Relaxed structures from a DFT study of Sb on P's site in free-standing monolayer phosphorene

They can include metastable forms and reference structures, such as a clean host or a free molecule. Learned potentials proposed many of the starting structures, and made any amorphous part.

A slab (P143Sb, charge +2), relaxed in r2SCAN+rVV10:
144
Lattice="19.7268 0 0 0 27.5215 0 0 0 18" pbc="T T F"
P 0 17.923 7.647
P 3.288 17.923 7.647
P 6.576 17.921 7.645
P 9.864 17.921 7.643
P 13.151 17.921 7.644
P 16.44 17.923 7.646
P 8.219 21.049 7.649
P 11.508 21.049 7.648
P 14.792 21.048 7.649
P 4.942 2.713 7.747
P 8.221 2.727 7.697
P 11.506 2.728 7.696
P 14.785 2.715 7.744
P 6.574 4.189 7.712
P 9.863 4.194 7.693
P 13.153 4.19 7.711
P 1.642 7.281 7.731
P 4.933 7.3 7.702
P 8.22 7.309 7.688
P 11.507 7.309 7.687
P 14.794 7.3 7.702
P 18.086 7.281 7.731
P 0 8.749 7.711
P 3.28 8.754 7.703
P 6.573 8.772 7.686
P 9.864 8.775 7.683
P 13.154 8.772 7.685
P 16.447 8.754 7.702
P 1.643 11.875 7.682
P 4.93 11.877 7.678
P 8.219 11.88 7.675
P 11.508 11.88 7.675
P 14.797 11.877 7.678
P 18.084 11.875 7.682
P 0 13.341 7.674
P 3.286 13.342 7.672
P 6.574 13.344 7.669
P 9.864 13.346 7.668
P 13.154 13.344 7.669
P 16.442 13.342 7.672
P 1.644 16.456 7.653
P 4.931 16.456 7.653
P 8.22 16.455 7.652
P 11.508 16.455 7.651
P 14.796 16.456 7.652
P 18.084 16.456 7.653
P 4.935 21.048 7.651
P 1.647 21.056 7.655
P 18.081 21.055 7.653
P 0.001 22.522 7.673
P 3.295 22.519 7.679
P 6.576 22.517 7.664
P 9.863 22.513 7.66
P 13.151 22.517 7.663
P 16.433 22.519 7.677
P 8.217 25.627 7.684
P 11.51 25.627 7.683
P 18.069 25.65 7.74
P 1.66 25.651 7.743
P 4.916 25.664 7.742
P 14.811 25.662 7.739
P 6.581 27.102 7.715
P 9.863 27.092 7.68
P 13.146 27.101 7.712
P 0.001 4.128 7.843
P 3.279 4.161 7.769
P 16.448 4.164 7.767
P 3.284 27.139 7.805
P 16.444 27.137 7.8
P 1.651 2.674 7.904
P 18.077 2.676 7.9
P 0.001 27.083 7.876
P 8.22 15.643 9.749
P 11.508 15.643 9.749
P 0 18.75 9.739
P 3.289 18.75 9.739
P 6.578 18.747 9.738
P 9.864 18.749 9.736
P 13.15 18.747 9.737
P 16.439 18.75 9.738
P 1.644 20.215 9.741
P 4.935 20.212 9.74
P 8.22 20.213 9.739
P 11.507 20.213 9.738
P 14.793 20.212 9.738
P 18.083 20.215 9.74
P 6.628 0.409 9.803
P 9.864 0.41 9.771
P 13.1 0.408 9.801
P 5.015 1.883 9.836
P 8.246 1.882 9.785
P 11.482 1.882 9.783
P 14.713 1.883 9.832
P 3.309 5.035 9.843
P 6.586 5.028 9.802
P 9.864 5.026 9.786
P 13.142 5.028 9.801
P 16.419 5.034 9.842
P 1.655 6.493 9.839
P 4.948 6.5 9.803
P 8.225 6.494 9.784
P 11.502 6.494 9.784
P 14.78 6.5 9.802
P 18.072 6.493 9.839
P 0 9.599 9.793
P 3.289 9.599 9.788
P 6.577 9.601 9.777
P 9.864 9.602 9.775
P 13.15 9.601 9.777
P 16.439 9.598 9.788
P 1.645 11.064 9.781
P 4.932 11.065 9.776
P 8.22 11.067 9.773
P 11.508 11.067 9.772
P 14.796 11.065 9.775
P 18.083 11.064 9.781
P 0 14.179 9.761
P 3.287 14.179 9.761
P 6.575 14.179 9.759
P 9.864 14.178 9.758
P 13.152 14.179 9.758
P 16.44 14.179 9.76
P 1.644 15.645 9.751
P 4.931 15.644 9.751
P 14.796 15.644 9.75
P 18.083 15.645 9.751
P 0 23.304 9.778
P 3.309 23.293 9.789
P 6.586 23.318 9.767
P 9.864 23.32 9.759
P 13.142 23.318 9.765
P 16.418 23.293 9.787
P 1.661 24.752 9.797
P 4.94 24.777 9.813
P 8.224 24.787 9.773
P 11.504 24.787 9.772
P 14.788 24.777 9.811
P 18.066 24.753 9.795
P 3.368 0.45 9.911
P 16.359 0.45 9.907
P 0 5.034 9.894
P 1.818 1.996 10.031
P 17.91 1.995 10.027
Sb 0 0.274 10.357

A slab (P143Sb, charge +1, net moment 1 μB), relaxed in r2SCAN+rVV10:
144
Lattice="19.7268 0 0 0 27.5215 0 0 0 18" pbc="T T F"
P 3.404 26.84 7.085
P 1.522 2.798 7.225
P 1.69 25.45 7.208
P 5.082 25.428 7.248
P 0.249 27.104 7.186
P 4.852 2.728 7.304
P 6.625 27.013 7.271
P 8.166 2.713 7.388
P 6.517 4.189 7.429
P 8.308 25.588 7.379
P 9.916 27.094 7.406
P 11.464 2.713 7.494
P 3.196 4.179 7.495
P 9.817 4.184 7.476
P 13.11 4.182 7.547
P 1.658 21.03 7.53
P 4.98 20.992 7.517
P 8.296 20.998 7.531
P 0.02 22.507 7.532
P 3.333 22.461 7.474
P 6.64 22.451 7.471
P 9.922 22.496 7.501
P 13.214 22.548 7.548
P 11.592 25.648 7.461
P 13.201 27.165 7.519
P 14.738 2.699 7.604
P 16.376 4.174 7.586
P 19.623 4.218 7.605
P 1.604 7.299 7.634
P 4.876 7.289 7.593
P 8.169 7.296 7.572
P 11.463 7.312 7.569
P 14.748 7.322 7.586
P 18.051 7.296 7.635
P 3.245 8.764 7.636
P 6.521 8.758 7.618
P 9.811 8.772 7.605
P 13.102 8.794 7.602
P 16.413 8.771 7.641
P 19.692 8.766 7.649
P 1.655 16.454 7.646
P 4.95 16.453 7.641
P 8.246 16.455 7.646
P 0.012 17.921 7.631
P 3.304 17.918 7.619
P 6.599 17.92 7.618
P 9.893 17.924 7.627
P 13.178 17.931 7.633
P 16.455 17.927 7.641
P 11.586 21.053 7.56
P 14.864 21.093 7.589
P 18.102 21.053 7.568
P 16.504 22.569 7.558
P 14.922 25.768 7.566
P 1.632 11.88 7.676
P 4.92 11.883 7.667
P 8.205 11.882 7.659
P 11.491 11.881 7.661
P 14.784 11.876 7.668
P 18.071 11.877 7.677
P 3.276 13.348 7.673
P 13.141 13.346 7.671
P 16.429 13.345 7.676
P 19.715 13.345 7.677
P 6.564 13.352 7.667
P 9.851 13.351 7.667
P 11.536 16.458 7.653
P 14.813 16.456 7.657
P 18.093 16.456 7.655
P 18.217 25.881 7.659
P 16.535 27.301 7.689
P 18.038 2.708 7.783
P 1.317 1.088 8.713
P 3.267 0.156 9.159
P 4.794 1.767 9.317
P 6.488 0.332 9.357
P 8.114 1.826 9.449
P 1.714 24.847 9.389
P 5.007 24.81 9.404
P 9.79 0.384 9.497
P 6.638 23.339 9.531
P 3.346 23.374 9.522
P 8.263 24.828 9.498
P 13.069 0.413 9.621
P 11.411 1.875 9.578
P 3.225 4.91 9.624
P 6.52 4.906 9.562
P 9.806 4.949 9.589
P 13.09 4.994 9.642
P 4.881 6.373 9.649
P 8.149 6.398 9.631
P 11.431 6.443 9.641
P 1.675 20.26 9.644
P 4.966 20.256 9.637
P 8.261 20.256 9.65
P 0.083 23.395 9.599
P 9.917 23.374 9.568
P 13.217 23.415 9.619
P 16.532 23.459 9.631
P 11.549 24.86 9.564
P 14.86 24.901 9.634
P 14.68 1.907 9.711
P 16.352 5.015 9.67
P 19.708 4.977 9.702
P 1.631 6.434 9.715
P 18.036 6.442 9.716
P 14.72 6.486 9.662
P 3.267 9.57 9.735
P 6.545 9.556 9.721
P 9.83 9.556 9.712
P 13.116 9.563 9.713
P 16.41 9.567 9.741
P 19.702 9.572 9.746
P 4.912 11.037 9.748
P 8.19 11.028 9.737
P 11.472 11.032 9.74
P 14.763 11.035 9.749
P 11.515 15.649 9.749
P 1.647 15.652 9.745
P 4.938 15.656 9.742
P 8.226 15.655 9.745
P 0.028 18.796 9.7
P 3.316 18.79 9.687
P 6.612 18.787 9.689
P 9.909 18.791 9.699
P 13.193 18.804 9.705
P 16.468 18.794 9.714
P 11.549 20.271 9.668
P 14.837 20.277 9.686
P 18.112 20.262 9.673
P 18.208 24.907 9.678
P 16.4 0.518 9.813
P 1.624 11.038 9.758
P 18.056 11.039 9.761
P 0.003 14.182 9.762
P 3.292 14.185 9.758
P 6.58 14.184 9.754
P 9.866 14.18 9.755
P 13.153 14.173 9.759
P 16.44 14.177 9.763
P 14.797 15.647 9.754
P 18.085 15.649 9.752
P 17.809 2.214 9.95
Sb 0.214 1.312 10.915

A slab (P143Sb, charge +1, net moment 1 μB), relaxed in r2SCAN+rVV10:
144
Lattice="19.7268 0 0 0 27.5215 0 0 0 18" pbc="T T F"
P 4.941 2.717 7.723
P 8.22 2.731 7.671
P 11.507 2.731 7.671
P 14.787 2.72 7.721
P 6.573 4.196 7.694
P 9.864 4.2 7.671
P 13.154 4.197 7.694
P 1.64 7.291 7.746
P 4.932 7.312 7.71
P 8.219 7.321 7.69
P 11.509 7.321 7.69
P 14.796 7.311 7.71
P 18.087 7.291 7.746
P 0 8.762 7.741
P 3.278 8.767 7.729
P 6.572 8.786 7.705
P 9.864 8.789 7.699
P 13.155 8.786 7.705
P 16.449 8.767 7.728
P 1.643 11.884 7.742
P 4.929 11.888 7.733
P 8.219 11.892 7.727
P 11.509 11.892 7.727
P 14.798 11.888 7.733
P 18.085 11.884 7.742
P 0 13.352 7.748
P 3.285 13.354 7.744
P 6.573 13.356 7.737
P 9.864 13.358 7.734
P 13.155 13.356 7.738
P 16.443 13.354 7.744
P 1.644 16.458 7.747
P 4.93 16.457 7.743
P 8.22 16.456 7.738
P 11.508 16.456 7.738
P 14.797 16.457 7.743
P 18.084 16.457 7.746
P 0.001 17.925 7.743
P 3.287 17.925 7.741
P 6.575 17.923 7.735
P 9.864 17.923 7.731
P 13.152 17.923 7.735
P 16.441 17.925 7.74
P 1.647 21.041 7.73
P 4.934 21.032 7.721
P 8.218 21.033 7.715
P 11.51 21.033 7.715
P 14.794 21.032 7.721
P 18.081 21.04 7.729
P 0 22.507 7.728
P 3.294 22.505 7.731
P 6.575 22.502 7.711
P 9.864 22.499 7.705
P 13.153 22.503 7.711
P 16.433 22.504 7.73
P 1.662 25.637 7.741
P 8.218 25.614 7.684
P 11.51 25.614 7.685
P 18.067 25.636 7.739
P 4.916 25.652 7.743
P 14.811 25.65 7.743
P 6.582 27.092 7.699
P 9.864 27.081 7.664
P 13.146 27.092 7.699
P 0.002 4.136 7.833
P 3.279 4.168 7.755
P 16.449 4.172 7.753
P 3.284 27.131 7.791
P 16.444 27.129 7.788
P 1.65 2.679 7.885
P 18.077 2.682 7.881
P 0.001 27.072 7.861
P 9.864 0.413 9.747
P 6.629 0.411 9.78
P 13.1 0.412 9.779
P 5.015 1.885 9.81
P 8.246 1.887 9.756
P 11.481 1.887 9.756
P 14.713 1.886 9.808
P 3.312 5.026 9.833
P 6.587 5.021 9.786
P 9.864 5.019 9.766
P 13.14 5.021 9.786
P 16.417 5.025 9.832
P 1.657 6.485 9.845
P 4.949 6.494 9.801
P 8.226 6.488 9.778
P 11.501 6.488 9.778
P 14.779 6.494 9.801
P 18.071 6.484 9.845
P 0 9.588 9.83
P 3.29 9.588 9.821
P 6.578 9.59 9.804
P 9.864 9.59 9.799
P 13.15 9.59 9.804
P 16.438 9.588 9.821
P 1.646 11.055 9.831
P 4.933 11.056 9.821
P 8.221 11.058 9.813
P 11.507 11.058 9.813
P 14.794 11.056 9.82
P 18.082 11.055 9.831
P 0 14.171 9.841
P 3.288 14.171 9.838
P 6.576 14.171 9.832
P 9.864 14.171 9.83
P 13.152 14.171 9.832
P 16.439 14.171 9.838
P 1.645 15.64 9.839
P 4.932 15.639 9.836
P 8.22 15.639 9.831
P 11.508 15.639 9.831
P 14.795 15.639 9.836
P 18.083 15.64 9.839
P 0 18.755 9.831
P 3.29 18.756 9.829
P 6.579 18.752 9.823
P 9.864 18.754 9.819
P 13.149 18.752 9.823
P 16.438 18.755 9.828
P 1.645 20.223 9.823
P 4.937 20.22 9.817
P 8.221 20.222 9.812
P 11.507 20.222 9.812
P 14.791 20.22 9.817
P 18.083 20.223 9.822
P 0 23.324 9.818
P 3.311 23.311 9.828
P 6.586 23.333 9.8
P 9.864 23.334 9.791
P 13.142 23.333 9.8
P 16.418 23.311 9.827
P 1.663 24.772 9.806
P 4.941 24.797 9.824
P 8.224 24.804 9.782
P 11.503 24.803 9.782
P 14.787 24.796 9.824
P 18.065 24.773 9.805
P 3.368 0.452 9.89
P 16.36 0.453 9.888
P 0 5.024 9.887
P 1.818 1.998 10.01
P 17.911 1.999 10.006
Sb 0 0.278 10.336

A slab (P143Sb), relaxed in r2SCAN+rVV10:
144
Lattice="19.7268 0 0 0 27.5215 0 0 0 18" pbc="T T F"
P 4.941 2.718 7.737
P 8.22 2.731 7.684
P 11.507 2.731 7.686
P 14.787 2.718 7.739
P 6.573 4.198 7.709
P 9.864 4.202 7.687
P 13.155 4.198 7.712
P 4.932 7.302 7.715
P 8.219 7.311 7.694
P 11.509 7.311 7.695
P 14.796 7.302 7.717
P 0 8.755 7.737
P 3.278 8.76 7.724
P 6.572 8.778 7.697
P 9.864 8.78 7.692
P 13.156 8.778 7.699
P 16.449 8.76 7.724
P 1.643 11.876 7.709
P 4.929 11.879 7.698
P 8.219 11.883 7.689
P 11.509 11.883 7.69
P 14.799 11.879 7.699
P 18.085 11.876 7.71
P 0 13.346 7.705
P 3.284 13.348 7.7
P 16.443 13.348 7.701
P 6.573 13.35 7.69
P 9.864 13.352 7.686
P 13.155 13.35 7.692
P 1.643 16.458 7.694
P 4.93 16.457 7.688
P 8.219 16.456 7.681
P 11.509 16.456 7.683
P 14.798 16.457 7.69
P 18.084 16.458 7.695
P 0 17.928 7.695
P 3.287 17.928 7.69
P 6.575 17.926 7.682
P 9.864 17.925 7.678
P 13.153 17.926 7.684
P 16.441 17.928 7.691
P 1.646 21.044 7.694
P 4.933 21.036 7.683
P 8.218 21.038 7.676
P 11.51 21.038 7.677
P 14.794 21.036 7.686
P 18.081 21.044 7.695
P 0 22.513 7.702
P 3.294 22.51 7.703
P 6.574 22.509 7.68
P 9.864 22.505 7.674
P 13.153 22.509 7.682
P 16.433 22.51 7.704
P 1.662 25.642 7.726
P 8.218 25.619 7.674
P 11.51 25.62 7.676
P 18.066 25.642 7.727
P 4.916 25.656 7.732
P 14.811 25.656 7.734
P 6.582 27.099 7.697
P 9.864 27.089 7.664
P 13.145 27.1 7.699
P 3.279 4.171 7.772
P 16.449 4.172 7.773
P 1.64 7.282 7.753
P 18.087 7.282 7.754
P 3.285 27.137 7.788
P 16.443 27.137 7.79
P 1.651 2.681 7.901
P 18.077 2.681 7.901
P 0.001 4.138 7.851
P 0.001 27.077 7.859
P 9.863 0.407 9.75
P 6.629 0.404 9.782
P 13.098 0.404 9.784
P 5.015 1.88 9.82
P 8.245 1.883 9.766
P 11.481 1.883 9.767
P 14.713 1.88 9.822
P 3.312 5.029 9.847
P 6.587 5.023 9.799
P 9.863 5.02 9.78
P 13.14 5.023 9.801
P 16.416 5.029 9.849
P 4.95 6.5 9.81
P 8.227 6.493 9.785
P 11.5 6.493 9.786
P 14.778 6.499 9.811
P 0.001 9.598 9.817
P 3.291 9.597 9.807
P 6.579 9.599 9.787
P 9.864 9.599 9.782
P 13.149 9.599 9.788
P 16.437 9.597 9.808
P 1.646 11.066 9.803
P 4.934 11.067 9.79
P 8.221 11.069 9.781
P 11.506 11.069 9.782
P 14.794 11.067 9.792
P 18.082 11.066 9.804
P 0.001 14.174 9.792
P 3.289 14.173 9.788
P 6.577 14.173 9.779
P 9.864 14.172 9.776
P 13.151 14.173 9.781
P 16.439 14.173 9.789
P 1.645 15.643 9.786
P 4.933 15.642 9.78
P 8.22 15.642 9.774
P 11.507 15.642 9.775
P 14.795 15.642 9.782
P 18.083 15.643 9.787
P 0.001 18.749 9.784
P 3.291 18.749 9.779
P 6.58 18.746 9.771
P 9.864 18.749 9.767
P 13.148 18.746 9.773
P 16.437 18.749 9.781
P 1.645 20.218 9.781
P 4.937 20.216 9.773
P 8.221 20.218 9.766
P 11.507 20.218 9.768
P 14.791 20.215 9.776
P 18.083 20.218 9.782
P 0 23.32 9.794
P 3.311 23.306 9.803
P 6.586 23.326 9.773
P 9.863 23.326 9.764
P 13.141 23.326 9.775
P 16.417 23.306 9.804
P 1.664 24.77 9.785
P 4.943 24.792 9.806
P 8.225 24.798 9.765
P 11.502 24.798 9.766
P 14.785 24.792 9.809
P 18.064 24.77 9.786
P 3.368 0.442 9.893
P 16.36 0.443 9.894
P 0 5.029 9.903
P 1.657 6.491 9.855
P 18.07 6.491 9.856
P 1.82 1.993 10.023
P 17.909 1.993 10.023
Sb 0.001 0.269 10.336

A slab (P143Sb), relaxed in HSE06:
144
Lattice="19.7035 0 0 0 27.4992 0 0 0 18" pbc="T T F"
P 13.138 13.335 7.649
P 4.925 16.449 7.646
P 8.21 16.447 7.646
P 11.494 16.447 7.645
P 14.778 16.45 7.645
P 1.642 16.45 7.646
P 18.062 16.45 7.645
P 9.852 17.917 7.65
P 8.211 2.722 7.734
P 11.492 2.723 7.733
P 6.566 4.188 7.749
P 9.852 4.192 7.728
P 13.137 4.188 7.748
P 4.927 7.283 7.721
P 8.21 7.292 7.705
P 11.494 7.292 7.704
P 14.777 7.283 7.72
P 18.065 7.265 7.75
P 0 8.737 7.716
P 3.276 8.741 7.709
P 16.428 8.741 7.708
P 6.565 8.758 7.69
P 9.852 8.76 7.687
P 13.138 8.758 7.69
P 1.642 11.861 7.664
P 4.925 11.864 7.66
P 8.21 11.867 7.658
P 11.494 11.867 7.657
P 14.779 11.864 7.659
P 18.063 11.86 7.664
P 0 13.33 7.653
P 3.282 13.332 7.652
P 6.566 13.335 7.651
P 9.852 13.337 7.65
P 16.422 13.332 7.65
P 0 17.92 7.654
P 3.284 17.92 7.653
P 6.569 17.918 7.652
P 13.135 17.918 7.651
P 16.42 17.92 7.652
P 1.645 21.036 7.687
P 4.929 21.03 7.682
P 8.209 21.033 7.678
P 11.495 21.033 7.677
P 14.775 21.03 7.681
P 18.059 21.036 7.686
P 0 22.503 7.706
P 3.29 22.502 7.714
P 6.567 22.503 7.697
P 9.852 22.5 7.693
P 13.136 22.502 7.696
P 16.414 22.502 7.713
P 8.209 25.602 7.72
P 11.495 25.602 7.72
P 6.576 27.081 7.746
P 9.852 27.071 7.717
P 13.128 27.08 7.744
P 4.936 2.71 7.781
P 14.768 2.711 7.779
P 3.276 4.164 7.804
P 16.428 4.164 7.802
P 1.639 7.265 7.75
P 1.662 25.623 7.758
P 4.912 25.638 7.771
P 14.791 25.638 7.769
P 18.043 25.623 7.757
P 3.283 27.118 7.828
P 16.421 27.118 7.825
P 1.651 2.675 7.938
P 18.053 2.676 7.936
P 0.001 4.13 7.88
P 0 27.054 7.895
P 4.927 11.066 9.746
P 8.211 11.068 9.743
P 11.494 11.068 9.742
P 14.777 11.066 9.745
P 0 14.161 9.726
P 3.283 14.161 9.726
P 6.567 14.16 9.726
P 9.852 14.16 9.726
P 13.137 14.16 9.724
P 16.42 14.16 9.724
P 1.642 15.629 9.722
P 4.925 15.629 9.724
P 8.21 15.628 9.724
P 11.494 15.628 9.723
P 14.778 15.628 9.722
P 18.062 15.629 9.722
P 0 18.721 9.738
P 3.285 18.723 9.738
P 6.571 18.72 9.736
P 9.852 18.724 9.733
P 13.133 18.72 9.735
P 16.419 18.722 9.737
P 8.21 20.191 9.747
P 11.494 20.191 9.747
P 14.775 20.189 9.749
P 6.62 0.403 9.82
P 9.852 0.406 9.791
P 13.084 0.403 9.818
P 8.235 1.882 9.805
P 11.469 1.882 9.804
P 6.578 5.028 9.82
P 9.852 5.025 9.802
P 13.126 5.028 9.819
P 1.654 6.499 9.849
P 4.943 6.505 9.812
P 8.216 6.497 9.793
P 11.488 6.497 9.792
P 14.761 6.504 9.811
P 18.05 6.498 9.849
P 0 9.598 9.776
P 3.285 9.598 9.771
P 6.569 9.599 9.759
P 9.852 9.599 9.757
P 13.135 9.599 9.758
P 16.419 9.598 9.77
P 1.643 11.066 9.752
P 18.061 11.066 9.752
P 1.642 20.19 9.753
P 4.929 20.189 9.75
P 18.062 20.19 9.752
P 0 23.291 9.794
P 3.304 23.277 9.809
P 6.577 23.296 9.786
P 9.852 23.297 9.78
P 13.127 23.297 9.785
P 16.399 23.278 9.808
P 1.659 24.742 9.801
P 18.044 24.742 9.799
P 4.935 24.763 9.828
P 8.215 24.768 9.793
P 11.49 24.768 9.793
P 14.769 24.763 9.827
P 3.363 0.438 9.921
P 16.34 0.438 9.918
P 5.006 1.879 9.854
P 14.698 1.879 9.852
P 0 5.038 9.912
P 3.305 5.036 9.861
P 16.399 5.036 9.859
P 1.819 1.991 10.05
P 17.884 1.991 10.047
Sb -0.001 0.272 10.355

A slab (P143Sb, charge -1, net moment 1 μB), relaxed in r2SCAN+rVV10:
144
Lattice="19.7268 0 0 0 27.5215 0 0 0 18" pbc="T T F"
P 4.942 2.713 7.732
P 8.221 2.726 7.687
P 11.507 2.726 7.687
P 14.786 2.713 7.732
P 6.574 4.192 7.706
P 9.864 4.195 7.686
P 13.154 4.192 7.706
P 1.641 7.279 7.731
P 4.933 7.299 7.701
P 8.219 7.308 7.686
P 11.508 7.308 7.686
P 14.795 7.299 7.702
P 18.087 7.28 7.731
P 0.001 8.751 7.713
P 3.279 8.756 7.705
P 6.573 8.774 7.687
P 9.864 8.776 7.684
P 13.155 8.774 7.687
P 16.448 8.756 7.705
P 1.643 11.876 7.69
P 4.93 11.879 7.685
P 8.219 11.883 7.682
P 11.509 11.883 7.683
P 14.798 11.879 7.686
P 18.084 11.876 7.691
P 0 13.345 7.687
P 3.285 13.347 7.685
P 6.573 13.349 7.683
P 13.155 13.349 7.683
P 16.443 13.347 7.686
P 9.864 13.351 7.682
P 1.644 16.46 7.684
P 4.93 16.459 7.684
P 8.219 16.457 7.682
P 11.508 16.457 7.682
P 14.797 16.459 7.684
P 18.084 16.46 7.684
P 0 17.929 7.685
P 3.287 17.928 7.685
P 6.575 17.926 7.684
P 9.864 17.925 7.682
P 13.152 17.926 7.684
P 16.44 17.928 7.685
P 1.646 21.043 7.692
P 4.934 21.035 7.688
P 8.218 21.039 7.685
P 11.51 21.039 7.685
P 14.794 21.035 7.689
P 18.082 21.043 7.692
P 0.001 22.51 7.697
P 3.294 22.507 7.701
P 6.574 22.508 7.689
P 9.864 22.505 7.687
P 13.154 22.508 7.69
P 16.434 22.507 7.702
P 1.663 25.635 7.723
P 8.218 25.617 7.686
P 11.51 25.617 7.686
P 18.065 25.636 7.722
P 4.918 25.652 7.734
P 14.81 25.652 7.735
P 6.583 27.096 7.704
P 9.864 27.085 7.675
P 13.145 27.095 7.704
P 0 4.133 7.834
P 3.28 4.167 7.76
P 16.448 4.167 7.76
P 0.001 27.071 7.839
P 3.284 27.13 7.784
P 16.443 27.13 7.784
P 1.652 2.677 7.887
P 18.076 2.677 7.887
P 6.627 0.404 9.793
P 9.864 0.408 9.765
P 13.101 0.404 9.793
P 5.011 1.878 9.823
P 8.244 1.882 9.776
P 11.484 1.882 9.776
P 14.717 1.879 9.823
P 3.309 5.03 9.841
P 6.585 5.023 9.799
P 9.864 5.019 9.782
P 13.142 5.022 9.799
P 16.418 5.03 9.84
P 1.655 6.49 9.841
P 4.948 6.498 9.803
P 8.226 6.491 9.784
P 11.502 6.49 9.784
P 14.779 6.498 9.804
P 18.072 6.49 9.841
P 0.001 9.594 9.801
P 3.289 9.594 9.795
P 6.577 9.596 9.782
P 9.864 9.597 9.78
P 13.15 9.596 9.783
P 16.439 9.594 9.796
P 1.645 11.062 9.791
P 4.932 11.063 9.783
P 8.22 11.065 9.779
P 11.508 11.065 9.78
P 14.796 11.063 9.784
P 18.083 11.062 9.791
P 0.001 14.17 9.783
P 3.287 14.17 9.782
P 6.575 14.17 9.779
P 9.864 14.169 9.779
P 13.153 14.17 9.78
P 16.441 14.17 9.782
P 1.644 15.639 9.782
P 4.931 15.638 9.781
P 8.22 15.637 9.779
P 11.508 15.637 9.779
P 14.797 15.638 9.781
P 18.084 15.639 9.782
P 0.001 18.746 9.784
P 3.288 18.746 9.783
P 6.578 18.743 9.781
P 9.864 18.747 9.778
P 13.15 18.743 9.781
P 16.44 18.747 9.783
P 1.644 20.214 9.787
P 4.934 20.212 9.784
P 8.22 20.214 9.78
P 11.508 20.214 9.78
P 14.793 20.212 9.784
P 18.084 20.214 9.787
P 0.001 23.316 9.799
P 3.307 23.305 9.809
P 6.584 23.324 9.788
P 9.864 23.325 9.783
P 13.144 23.324 9.788
P 16.421 23.306 9.809
P 1.661 24.768 9.792
P 4.94 24.79 9.816
P 8.224 24.795 9.782
P 11.504 24.795 9.782
P 14.788 24.79 9.817
P 18.067 24.768 9.792
P 3.365 0.441 9.896
P 16.363 0.442 9.896
P 0 5.028 9.891
P 1.817 1.99 10.016
P 17.911 1.991 10.017
Sb 0 0.267 10.325

A slab (P143Sb, charge -2), relaxed in r2SCAN+rVV10:
144
Lattice="19.7268 0 0 0 27.5215 0 0 0 18" pbc="T T F"
P 6.574 13.343 7.648
P 9.865 13.345 7.649
P 1.644 16.463 7.647
P 4.93 16.462 7.645
P 8.22 16.461 7.644
P 11.51 16.461 7.646
P 14.799 16.462 7.649
P 18.085 16.463 7.649
P 6.576 17.929 7.65
P 9.865 17.928 7.649
P 8.222 2.722 7.717
P 11.508 2.722 7.719
P 6.574 4.187 7.731
P 9.865 4.19 7.714
P 13.155 4.187 7.734
P 1.641 7.271 7.739
P 4.933 7.29 7.709
P 8.22 7.299 7.695
P 11.51 7.299 7.696
P 14.796 7.29 7.713
P 18.088 7.271 7.74
P 0.001 8.741 7.71
P 3.28 8.746 7.701
P 16.449 8.746 7.704
P 6.573 8.764 7.683
P 9.865 8.766 7.681
P 13.157 8.764 7.686
P 1.643 11.87 7.665
P 4.93 11.873 7.658
P 8.22 11.877 7.656
P 11.51 11.877 7.658
P 14.8 11.873 7.663
P 18.085 11.871 7.667
P 0.001 13.339 7.654
P 3.285 13.34 7.651
P 13.156 13.343 7.652
P 16.444 13.341 7.655
P 0.001 17.932 7.654
P 3.287 17.931 7.651
P 13.154 17.929 7.653
P 16.442 17.931 7.654
P 4.934 21.043 7.673
P 8.218 21.047 7.669
P 11.512 21.047 7.671
P 14.796 21.043 7.677
P 1.646 21.051 7.678
P 18.083 21.051 7.68
P 0.001 22.518 7.695
P 3.294 22.514 7.698
P 6.574 22.516 7.686
P 9.865 22.511 7.684
P 13.156 22.515 7.689
P 16.435 22.514 7.701
P 1.663 25.639 7.742
P 8.219 25.623 7.703
P 11.511 25.623 7.705
P 18.066 25.639 7.743
P 6.583 27.1 7.73
P 9.865 27.089 7.703
P 13.147 27.099 7.733
P 4.942 2.71 7.762
P 14.788 2.71 7.765
P 3.28 4.162 7.787
P 16.449 4.163 7.788
P 4.918 25.657 7.752
P 14.812 25.656 7.754
P 3.285 27.133 7.809
P 16.445 27.132 7.811
P 1.653 2.674 7.914
P 18.076 2.674 7.916
P 0.001 4.128 7.861
P 0.001 27.073 7.859
P 6.575 14.172 9.748
P 9.864 14.171 9.749
P 4.931 15.638 9.748
P 8.22 15.638 9.746
P 11.509 15.638 9.748
P 6.627 0.401 9.828
P 9.864 0.405 9.802
P 13.102 0.401 9.83
P 8.244 1.879 9.813
P 11.485 1.879 9.814
P 6.586 5.028 9.827
P 9.864 5.025 9.812
P 13.143 5.028 9.83
P 4.949 6.503 9.822
P 8.226 6.496 9.804
P 11.503 6.495 9.806
P 14.781 6.503 9.827
P 0.002 9.602 9.799
P 3.29 9.602 9.791
P 6.578 9.604 9.778
P 9.864 9.605 9.777
P 13.151 9.605 9.781
P 16.44 9.602 9.795
P 1.646 11.069 9.777
P 4.932 11.069 9.768
P 8.221 11.072 9.764
P 11.508 11.072 9.766
P 14.797 11.069 9.772
P 18.085 11.069 9.779
P 0.002 14.172 9.755
P 3.288 14.172 9.752
P 13.154 14.172 9.752
P 16.442 14.172 9.755
P 1.645 15.639 9.751
P 14.798 15.638 9.752
P 18.086 15.639 9.754
P 0.002 18.739 9.765
P 3.288 18.74 9.76
P 6.578 18.737 9.757
P 9.864 18.741 9.755
P 13.151 18.737 9.761
P 16.442 18.74 9.764
P 1.645 20.207 9.775
P 4.935 20.204 9.77
P 8.22 20.206 9.765
P 11.509 20.206 9.767
P 14.794 20.204 9.773
P 18.086 20.207 9.777
P 0.002 23.309 9.812
P 3.306 23.298 9.819
P 6.584 23.316 9.797
P 9.864 23.317 9.792
P 13.145 23.316 9.8
P 16.423 23.299 9.822
P 1.661 24.761 9.815
P 4.94 24.78 9.835
P 8.224 24.786 9.8
P 11.505 24.786 9.802
P 14.789 24.78 9.838
P 18.069 24.76 9.816
P 3.365 0.44 9.932
P 16.365 0.439 9.934
P 5.012 1.875 9.86
P 14.718 1.875 9.863
P 0.002 5.034 9.921
P 3.31 5.035 9.87
P 16.42 5.036 9.872
P 1.656 6.495 9.861
P 18.074 6.495 9.862
P 1.817 1.987 10.051
P 17.913 1.987 10.052
Sb 0.002 0.263 10.356
